Relaxed structures: amorphous SiO2/HfO2 with an oxide layer of 75% B and 25% Na

Each slab has the added oxide between SiO2 below and HfO2 above. Learned potentials melted, quenched and relaxed it. DFT then relaxed only its middle, for up to 12 steps.

A slab (B6Hf24Na2O106Si24), relaxed in r2SCAN:
162
Lattice="10.5 0 0 0 10.5 0 0 0 29" pbc="T T F"
O 7.371 4.934 5.516
O 4.651 5.591 5.488
O 2.756 3.813 5.724
O 6.246 7.569 5.702
O 1.428 1.684 5.763
O 9.384 2.866 5.758
O 9.777 0.232 6.027
Si 6.162 5.963 6.005
O 4.251 1.66 6.19
Si 10.389 1.69 6.331
Si 8.045 3.649 6.344
Si 3.29 5.213 6.306
O 2.093 6.323 6.319
O 6.211 10.37 6.328
Si 2.782 2.344 6.412
O 6.855 2.518 6.367
O 8.3 8.687 6.476
Si 6.706 8.83 6.648
O 0.492 8.458 6.666
Si 5.757 1.38 6.803
Si 9.676 9.382 6.911
Si 1.117 7.121 7.357
O 6.214 5.723 7.61
O 8.59 4.231 7.784
O 3.717 4.89 7.837
O 10.267 6.33 7.843
O 10.495 1.789 7.963
O 2.528 2.356 8.03
O 6.161 8.542 8.145
O 5.701 1.542 8.416
O 9.468 9.701 8.482
O 0.676 4.146 8.648
Si 9.78 4.975 8.609
Si 5.046 5.304 8.642
O 2.06 7.514 8.628
Si 1.121 2.605 8.804
O 3.819 9.213 8.93
Si 5.106 8.279 9.329
O 5.625 4.044 9.486
O 4.809 6.671 9.488
Si 2.433 8.71 9.614
O 1.285 9.851 9.684
Si 5.641 2.435 9.778
Si 10.233 9.401 9.848
O 9.171 5.526 10.044
O 1.187 2.154 10.329
O 10.383 7.83 10.277
O 4.223 2.163 10.493
O 6.796 2.01 10.878
O 5.355 8.755 10.876
O 9.283 10.108 10.918
Si 9.479 6.754 11.088
O 2.819 8.165 11.109
O 3.442 0.027 11.742
O 8.294 7.738 11.706
Si 4.027 9.023 11.813
Si 3.879 1.554 11.943
Si 1.122 2.403 11.919
O 0.359 3.821 12.111
Si 8.446 9.346 12.085
O 7.079 10.196 12.255
Si 6.743 1.3 12.381
O 10.253 6.109 12.37
O 2.65 2.457 12.512
O 0.359 1.176 12.587
B 0.484 5.012 12.763
O 5.205 1.573 12.871
O 4.303 8.662 13.335
O 9.409 9.517 13.378
O 7.762 1.855 13.5
Na 3.809 5.03 13.743
Si 10.407 0.244 13.825
O 1.355 5.134 13.803
O 1.247 10.035 14.386
B 8.191 1.186 14.677
O 6.795 6.138 14.819
O 9.582 1.159 14.857
Si 3.864 8.468 14.891
O 2.305 8.001 14.98
B 1.456 4.535 15.09
B 1.299 8.921 15.206
O 4.799 7.229 15.343
O 5.164 4.411 15.368
B 6.424 4.885 15.397
Na 9.053 5.988 15.376
B 6.199 7.27 15.36
O 7.383 0.505 15.477
O 2.676 4.144 15.475
O 0.334 4.46 15.837
O 6.937 8.29 15.831
O 4.063 9.683 15.908
O 7.444 4.287 16.044
O 0.404 8.758 16.198
Hf 3.96 4.333 17.081
Hf 7.323 9.822 17.138
O 9.112 0.491 17.639
O 5.728 0.591 17.628
O 5.545 5.786 17.647
O 2.172 5.434 17.732
O 9.193 5.783 17.711
O 9.043 3.26 17.777
O 2.066 0.002 17.874
Hf 0.226 4.408 17.862
Hf 4.113 9.834 17.878
O 5.563 3.322 18.008
Hf 7.327 4.408 18.047
Hf 0.112 9.66 17.968
O 3.032 2.812 18.058
O 8.72 8.588 18.183
O 5.898 8.722 18.328
O 3.544 8.066 18.727
O 0.576 8.058 19.108
Hf 2.087 1.561 19.191
Hf 9.113 1.807 19.202
O 0.521 2.852 19.159
Hf 2.161 6.713 19.242
Hf 5.431 6.98 19.172
Hf 9.245 7.018 19.238
Hf 5.835 1.758 19.261
O 7.44 3.04 19.61
O 7.348 6.006 19.613
O 0.274 0.391 19.719
O 7.412 0.504 19.712
O 3.982 0.609 19.662
O 0.348 5.602 19.699
O 3.888 5.713 19.797
O 2.135 1.648 21.372
O 5.63 1.646 21.366
O 9.139 1.649 21.364
O 2.136 6.896 21.368
O 5.633 6.897 21.368
O 9.136 6.9 21.366
O 2.134 4.375 21.562
O 5.631 4.376 21.557
O 9.133 4.378 21.558
O 2.136 9.623 21.56
O 5.632 9.626 21.564
O 9.135 9.629 21.56
Hf 0.387 0.245 21.853
Hf 3.883 0.244 21.857
Hf 7.383 0.243 21.851
Hf 0.383 5.494 21.851
Hf 3.882 5.495 21.853
Hf 7.382 5.495 21.851
Hf 5.631 2.909 22.947
Hf 9.133 2.908 22.946
Hf 9.134 8.161 22.948
Hf 2.133 2.91 22.953
Hf 2.134 8.159 22.951
Hf 5.633 8.158 22.952
O 0.383 1.62 23.323
O 3.884 1.621 23.326
O 7.384 1.619 23.317
O 0.384 6.871 23.32
O 3.883 6.87 23.323
O 7.385 6.87 23.32
O 0.381 4.061 23.377
O 3.883 4.062 23.379
O 7.38 4.059 23.373
O 0.384 9.313 23.378
O 3.882 9.311 23.384
O 7.384 9.311 23.377

A slab (B6Hf24Na2O106Si24), relaxed in r2SCAN:
162
Lattice="10.5 0 0 0 10.5 0 0 0 29" pbc="T T F"
O 0.847 8.879 5.361
O 0.932 1.259 5.576
O 0.265 6.257 5.688
O 2.784 7.264 5.703
Si 1.23 7.497 6.131
Si 0.783 10.255 6.212
O 1.045 3.868 6.281
O 8.918 4.305 6.35
O 5.348 8.243 6.313
O 4.71 5.647 6.441
Si 10.377 4.962 6.594
Si 4.135 7.156 6.56
Si 1.398 2.364 6.705
O 9.794 10.191 6.808
O 8.168 1.87 6.931
O 2.973 2.084 7.007
O 4.761 0.127 7.097
O 6.418 3.913 7.128
O 2.071 10.156 7.23
Si 7.937 3.423 7.305
O 7.31 9.97 7.313
Si 5.804 9.42 7.381
Si 8.584 0.428 7.555
Si 3.33 0.616 7.636
Si 5.347 4.935 7.756
O 1.03 7.616 7.76
O 0.608 2.029 8.086
O 3.703 7.353 8.119
O 10.328 5.417 8.157
O 4.253 4.157 8.665
O 5.888 6.121 8.778
O 8.192 3.64 8.878
Si 0.256 6.779 8.925
O 5.713 8.797 8.885
O 9.165 0.664 9.077
O 3.46 0.611 9.244
Si 4.938 7.411 9.175
Si 10.485 1.519 9.479
O 9.508 7.653 9.598
O 1.262 6.478 10.14
O 2.529 2.801 10.201
Si 3.888 3.689 10.2
O 1.06 0.642 10.349
Si 2.576 1.199 10.445
O 10.128 2.802 10.373
Si 8.58 3.296 10.417
O 4.45 7.428 10.697
O 7.793 2.025 11.038
O 8.546 9.85 11.021
O 4.943 2.748 11.053
O 3.548 4.99 11.062
Si 9.187 8.37 11.058
O 8.473 4.674 11.271
O 6.006 0.31 11.474
Si 7.626 0.536 11.697
Si 1.01 6.833 11.704
O 3.36 0.81 11.827
Si 3.857 6.381 11.775
O 0.171 8.242 11.814
Si 4.922 1.396 12.004
O 8.149 7.535 11.976
O 0.221 5.611 12.377
O 2.476 7.046 12.366
Si 9.273 4.93 12.675
O 4.929 6.112 12.922
O 7.968 0.506 13.247
O 9.382 3.402 13.202
O 5.221 1.627 13.583
Si 8.025 7.414 13.616
Na 2.172 9.678 13.57
O 8.582 5.875 13.81
B 5.241 6.928 13.98
O 6.488 7.439 14.084
O 8.745 8.605 14.408
B 9.747 3.078 14.479
B 5.359 0.731 14.653
O 4.397 10.255 14.797
O 4.294 7.281 14.87
O 9.503 1.884 15.041
Hf 8.649 0.05 15.052
O 10.416 4.064 15.196
O 0.329 10.211 15.212
O 6.43 0.811 15.548
O 7.462 4.254 16.141
O 2.004 8.717 16.157
Hf 4.328 8.75 16.182
B 0.784 9.406 16.166
Na 0.899 2.153 16.326
Hf 9.267 4.793 16.637
O 6.255 8.453 16.739
O 8.386 6.697 16.762
O 8.279 10.434 17.152
O 0.1 9.17 17.368
O 4.325 5.06 17.52
Si 7.218 7.458 17.528
O 4.687 10.314 17.547
O 4.961 2.489 17.553
Hf 6.185 4.296 17.62
Hf 6.45 0.909 17.711
O 9.94 3.097 17.682
O 0.133 6.215 17.706
O 3.61 7.854 17.959
Hf 1.505 7.717 18.069
O 6.311 6.322 18.249
O 7.208 2.646 18.316
O 8.304 4.765 18.877
O 8.1 8.088 18.854
Hf 9.287 9.802 18.919
O 2.321 3.686 19.039
Hf 4.396 6.237 19.107
O 2.103 9.491 19.051
O 2.263 6.045 19.162
Hf 4.03 2.708 19.292
Hf 8.933 2.788 19.272
B 1.632 4.808 19.286
Hf 9.377 6.39 19.304
Hf 4.157 9.691 19.35
B 1.705 0.265 19.417
O 8.273 0.844 19.506
O 0.407 0.655 19.589
O 2.799 1.047 19.578
O 5.392 0.9 19.73
O 0.132 7.998 19.736
O 5.267 4.357 19.794
O 0.334 4.73 19.819
O 5.23 8.069 19.869
O 4.175 2.748 21.443
O 9.422 2.746 21.44
O 4.17 6.24 21.445
O 9.419 6.24 21.447
O 4.173 9.739 21.447
O 9.421 9.737 21.445
O 1.447 2.742 21.64
O 6.699 2.741 21.635
O 1.445 6.241 21.649
O 6.696 6.24 21.643
O 1.447 9.739 21.643
O 6.697 9.74 21.64
Hf 0.335 0.991 21.927
Hf 5.585 0.991 21.929
Hf 0.332 4.491 21.932
Hf 5.581 4.49 21.928
Hf 0.332 7.99 21.936
Hf 5.582 7.988 21.93
Hf 2.919 2.741 23.027
Hf 8.169 2.741 23.024
Hf 2.918 6.239 23.032
Hf 8.167 6.239 23.03
Hf 2.918 9.739 23.031
Hf 8.167 9.739 23.028
O 4.213 0.993 23.399
O 9.461 0.993 23.394
O 4.21 4.49 23.402
O 9.461 4.489 23.404
O 4.21 7.99 23.4
O 9.459 7.99 23.405
O 1.772 0.992 23.453
O 7.022 0.993 23.453
O 1.77 4.489 23.459
O 7.02 4.489 23.453
O 1.769 7.993 23.463
O 7.019 7.991 23.456
